Relaxed surfaces of ThCu4Li (F-43m)

Miller indices refer to the conventional cell with roughly a = 7.2 Å. A slab's termination, or an adsorbate's site, needn't be the most stable one. Unless it was free, the lattice is the bulk crystal's, which may come from another functional.

A (111) slab (24 Cu, 6 Li and 6 Th atoms), relaxed in RPBE with the first 17 atoms held:
36
Lattice="5.1937 0 0 0 8.9957 0 0 0 28.3418" pbc="T T F"
Li 2.597 1.5 6.506
Cu 0 2.864 7.156
Cu 2.597 7.607 7.203
Th 2.597 4.574 7.593
Th 0 8.9 7.628
Cu 1.339 2.244 9.205
Cu 3.854 2.244 9.205
Cu 0 4.524 9.189
Cu 1.274 6.702 9.239
Cu 3.919 6.702 9.239
Cu 2.597 0.043 9.268
Li 0 0 10.801
Li 2.597 4.498 10.801
Cu 2.597 1.499 11.3
Cu 0 5.997 11.3
Th 0 2.999 11.861
Th 2.597 7.496 11.861
Cu 1.269 0.733 13.435
Cu 3.925 0.733 13.435
Cu 2.597 3.04 13.435
Cu 1.315 5.24 13.466
Cu 3.879 5.24 13.466
Cu 0 7.513 13.464
Li 0 3.021 15.031
Li 2.597 7.478 15.034
Cu 2.597 4.509 15.51
Cu 0 8.989 15.502
Th 2.597 1.501 16.028
Th 0 5.998 16.12
Cu 1.309 3.683 17.645
Cu 3.885 3.683 17.645
Cu 2.597 6.031 17.614
Cu 1.337 8.3 17.65
Cu 3.857 8.3 17.65
Cu 0 1.51 17.689
Li 2.597 1.503 19.233

A (111) slab with C added as an adsorbate (1 C, 48 Cu, 12 Li and 12 Th atoms), relaxed in RPBE with the first 38 atoms held:
73
Lattice="5.1937 8.9957 0 -5.1937 8.9957 0 0 0 28.3418" pbc="T T F"
Li -2.597 10.499 6.577
Li 2.597 10.499 6.577
Cu 0 1.509 8.118
Cu 0 10.505 8.118
Cu -1.306 3.686 8.174
Cu 1.306 3.686 8.174
Cu -2.597 6.031 8.224
Cu 2.597 6.031 8.224
Cu -3.858 8.293 8.17
Cu -1.336 8.293 8.17
Cu 1.336 8.293 8.17
Cu 3.858 8.293 8.17
Cu -1.306 12.682 8.174
Cu 1.306 12.682 8.174
Th 0 5.994 9.725
Th 0 14.99 9.725
Th -2.597 10.496 9.78
Th 2.597 10.496 9.78
Cu 0 0 10.301
Cu -2.597 4.498 10.301
Cu 2.597 4.498 10.301
Cu 0 8.996 10.301
Li 0 2.999 10.801
Li -2.597 7.496 10.801
Li 2.597 7.496 10.801
Li 0 11.994 10.801
Cu -1.323 5.233 12.381
Cu 1.323 5.233 12.381
Cu 0 7.525 12.381
Cu -3.92 9.731 12.381
Cu -1.274 9.731 12.381
Cu 1.274 9.731 12.381
Cu 3.92 9.731 12.381
Cu -2.597 12.023 12.381
Cu 2.597 12.023 12.381
Cu -1.323 14.229 12.381
Cu 1.323 14.229 12.381
Cu 0 16.521 12.381
Th 0 3.013 14.017
Th -2.579 7.496 13.959
Th 2.579 7.496 13.959
Th 0 11.986 13.974
Cu 0 14.987 14.445
Cu -2.605 10.522 14.531
Cu 2.605 10.522 14.531
Cu 0 5.977 14.555
Li 0 9 15.041
Li 0 0.013 15.141
Li -2.589 4.491 15.21
Li 2.589 4.491 15.21
Cu -3.892 6.757 16.454
Cu 3.892 6.757 16.454
Cu 0 13.493 16.486
Cu -1.284 6.66 16.646
Cu 1.284 6.66 16.646
Cu -2.622 9.054 16.58
Cu 2.622 9.054 16.58
Cu -1.358 11.267 16.65
Cu 1.358 11.267 16.65
Cu -3.872 11.245 16.685
Cu 3.872 11.245 16.685
Cu 0 4.487 16.759
Th 0 8.924 18.162
C 0 14.995 18.172
Th 0 17.523 18.375
Th -2.117 13.831 18.467
Th 2.117 13.831 18.467
Cu 0 2.752 18.722
Cu -2.469 7.702 18.693
Cu 2.469 7.702 18.693
Cu 0 11.735 18.729
Li -2.638 10.533 19.262
Li 2.638 10.533 19.262

A (111) slab (48 Cu, 12 Li and 12 Th atoms), relaxed in RPBE with the first 38 atoms held:
72
Lattice="5.1937 8.9957 0 -5.1937 8.9957 0 0 0 28.3418" pbc="T T F"
Li -2.597 10.499 6.577
Li 2.597 10.499 6.577
Cu 0 1.509 8.118
Cu 0 10.505 8.118
Cu -1.306 3.686 8.174
Cu 1.306 3.686 8.174
Cu -2.597 6.031 8.224
Cu 2.597 6.031 8.224
Cu -3.858 8.293 8.17
Cu -1.336 8.293 8.17
Cu 1.336 8.293 8.17
Cu 3.858 8.293 8.17
Cu -1.306 12.682 8.174
Cu 1.306 12.682 8.174
Th 0 5.994 9.725
Th 0 14.99 9.725
Th -2.597 10.496 9.78
Th 2.597 10.496 9.78
Cu 0 0 10.301
Cu -2.597 4.498 10.301
Cu 2.597 4.498 10.301
Cu 0 8.996 10.301
Li 0 2.999 10.801
Li -2.597 7.496 10.801
Li 2.597 7.496 10.801
Li 0 11.994 10.801
Cu -1.323 5.233 12.381
Cu 1.323 5.233 12.381
Cu 0 7.525 12.381
Cu -3.92 9.731 12.381
Cu -1.274 9.731 12.381
Cu 1.274 9.731 12.381
Cu 3.92 9.731 12.381
Cu -2.597 12.023 12.381
Cu 2.597 12.023 12.381
Cu -1.323 14.229 12.381
Cu 1.323 14.229 12.381
Cu 0 16.521 12.381
Th 0 3.004 13.995
Th -2.597 7.49 13.96
Th 2.597 7.49 13.96
Th 0 11.999 13.995
Cu 0 5.984 14.516
Cu -2.597 10.512 14.515
Cu 2.597 10.512 14.515
Cu 0 14.98 14.516
Li 0 0 15.043
Li 0 8.996 15.043
Li -2.597 13.49 15.086
Li 2.597 13.49 15.086
Cu -2.597 9.042 16.55
Cu 2.597 9.042 16.55
Cu -1.273 6.699 16.584
Cu 1.273 6.699 16.584
Cu -3.851 11.241 16.633
Cu -1.343 11.241 16.633
Cu 1.343 11.241 16.633
Cu 3.851 11.241 16.633
Cu -1.274 15.695 16.584
Cu 1.274 15.695 16.584
Cu 0 4.527 16.656
Cu 0 13.522 16.656
Th 0 8.893 18.198
Th 0 17.888 18.199
Th -2.597 4.581 18.258
Th 2.597 4.581 18.258
Cu -2.597 7.612 18.614
Cu 2.597 7.612 18.614
Cu 0 2.863 18.681
Cu 0 11.859 18.681
Li -2.597 10.495 19.317
Li 2.597 10.495 19.317

A (100) slab with C added as an adsorbate (1 C, 24 Cu, 6 Li and 6 Th atoms), relaxed in RPBE with the first 19 atoms held:
37
Lattice="7.345 0 0 0 7.345 0 0 0 26.6374" pbc="T T F"
Li 5.509 1.836 6.531
Cu 2.815 1 7.623
Cu 0.858 2.673 7.623
Cu 6.344 4.53 7.621
Cu 4.673 6.487 7.621
Th 3.582 3.759 8.368
Th 0.09 7.258 8.368
Cu 4.617 0.94 9.313
Cu 6.401 2.732 9.313
Cu 0.895 4.569 9.322
Cu 2.777 6.449 9.322
Li 1.836 1.836 10.233
Li 5.509 5.509 10.208
Cu 6.475 0.879 11.132
Cu 4.543 2.794 11.132
Cu 2.772 4.565 11.159
Cu 0.901 6.453 11.159
Th 3.71 0 12.069
Th 7.308 3.672 12.069
Cu 0.883 0.884 12.999
Cu 2.779 2.797 12.999
Cu 4.555 4.555 12.992
Cu 6.47 6.454 12.993
Li 1.837 5.504 13.937
Li 5.515 1.835 13.965
Cu 2.722 0.946 14.776
Cu 0.943 2.73 14.811
Cu 6.478 4.538 14.8
Cu 4.551 6.468 14.778
Th 3.825 3.823 15.948
Th 7.201 7.184 15.951
Cu 4.504 1.021 16.497
Cu 6.498 2.655 16.54
Cu 1.017 4.518 16.543
C 5.54 5.476 16.512
Cu 2.652 6.511 16.498
Li 4.697 6.313 18.162

A (100) slab with C added as an adsorbate (1 C, 24 Cu, 6 Li and 6 Th atoms), relaxed in RPBE with the first 19 atoms held:
37
Lattice="7.345 0 0 0 7.345 0 0 0 26.6374" pbc="T T F"
Li 5.509 1.836 6.531
Cu 2.815 1 7.623
Cu 0.858 2.673 7.623
Cu 6.344 4.53 7.621
Cu 4.673 6.487 7.621
Th 3.582 3.759 8.368
Th 0.09 7.258 8.368
Cu 4.617 0.94 9.313
Cu 6.401 2.732 9.313
Cu 0.895 4.569 9.322
Cu 2.777 6.449 9.322
Li 1.836 1.836 10.233
Li 5.509 5.509 10.208
Cu 6.475 0.879 11.132
Cu 4.543 2.794 11.132
Cu 2.772 4.565 11.159
Cu 0.901 6.453 11.159
Th 3.71 0 12.069
Th 7.308 3.672 12.069
Cu 0.895 0.877 13.019
Cu 2.789 2.785 13.02
Cu 4.546 4.537 13.049
Cu 6.488 6.463 13.047
Li 1.814 5.498 14.033
Li 5.514 1.865 14.06
Cu 0.82 2.849 14.65
Cu 2.892 0.779 14.695
Cu 4.678 6.342 14.837
Cu 6.384 4.63 14.886
Th 0.357 0.378 16.135
Th 3.283 3.313 16.143
Cu 4.743 0.771 16.514
Cu 2.897 6.268 16.509
C 1.11 2.554 16.731
Cu 6.339 2.874 16.691
Cu 0.793 4.677 16.693
Li 5.497 5.517 17.493

A (100) slab with C added as an adsorbate (1 C, 24 Cu, 6 Li and 6 Th atoms), relaxed in RPBE with the first 19 atoms held:
37
Lattice="7.345 0 0 0 7.345 0 0 0 26.6374" pbc="T T F"
Li 5.509 1.836 6.531
Cu 2.815 1 7.623
Cu 0.858 2.673 7.623
Cu 6.344 4.53 7.621
Cu 4.673 6.487 7.621
Th 3.582 3.759 8.368
Th 0.09 7.258 8.368
Cu 4.617 0.94 9.313
Cu 6.401 2.732 9.313
Cu 0.895 4.569 9.322
Cu 2.777 6.449 9.322
Li 1.836 1.836 10.233
Li 5.509 5.509 10.208
Cu 6.475 0.879 11.132
Cu 4.543 2.794 11.132
Cu 2.772 4.565 11.159
Cu 0.901 6.453 11.159
Th 3.71 0 12.069
Th 7.308 3.672 12.069
Cu 0.899 0.876 13.025
Cu 2.79 2.782 13.025
Cu 4.547 4.55 13.001
Cu 6.474 6.462 12.998
Li 5.507 1.823 13.994
Li 1.854 5.507 13.966
Cu 6.498 4.52 14.741
Cu 4.537 6.484 14.695
Cu 0.983 2.694 14.835
Cu 2.738 0.939 14.881
Th 3.877 3.863 15.978
Th 7.168 7.141 15.966
Cu 6.51 2.669 16.519
Cu 1.008 4.514 16.515
Cu 4.61 0.886 16.623
Cu 2.785 6.417 16.623
C 5.035 5.99 16.69
Li 6.13 4.906 18.108

A (100) slab (24 Cu, 6 Li and 6 Th atoms), relaxed in RPBE with the first 19 atoms held:
36
Lattice="7.345 0 0 0 7.345 0 0 0 26.6374" pbc="T T F"
Li 5.509 1.836 6.531
Cu 2.815 1 7.623
Cu 0.858 2.673 7.623
Cu 6.344 4.53 7.621
Cu 4.673 6.487 7.621
Th 3.582 3.759 8.368
Th 0.09 7.258 8.368
Cu 4.617 0.94 9.313
Cu 6.401 2.732 9.313
Cu 0.895 4.569 9.322
Cu 2.777 6.449 9.322
Li 1.836 1.836 10.233
Li 5.509 5.509 10.208
Cu 6.475 0.879 11.132
Cu 4.543 2.794 11.132
Cu 2.772 4.565 11.159
Cu 0.901 6.453 11.159
Th 3.71 0 12.069
Th 7.308 3.672 12.069
Cu 0.901 0.892 12.978
Cu 2.772 2.78 12.978
Cu 4.543 4.551 13.005
Cu 6.475 6.466 13.005
Li 5.508 1.836 13.928
Li 1.837 5.509 13.904
Cu 2.776 0.898 14.817
Cu 0.896 2.774 14.817
Cu 6.401 4.613 14.825
Cu 4.616 6.405 14.825
Th 0.089 0.085 15.765
Th 3.584 3.587 15.766
Cu 4.674 0.858 16.516
Cu 6.344 2.815 16.516
Cu 0.858 4.672 16.513
Cu 2.814 6.345 16.512
Li 5.512 5.506 17.605
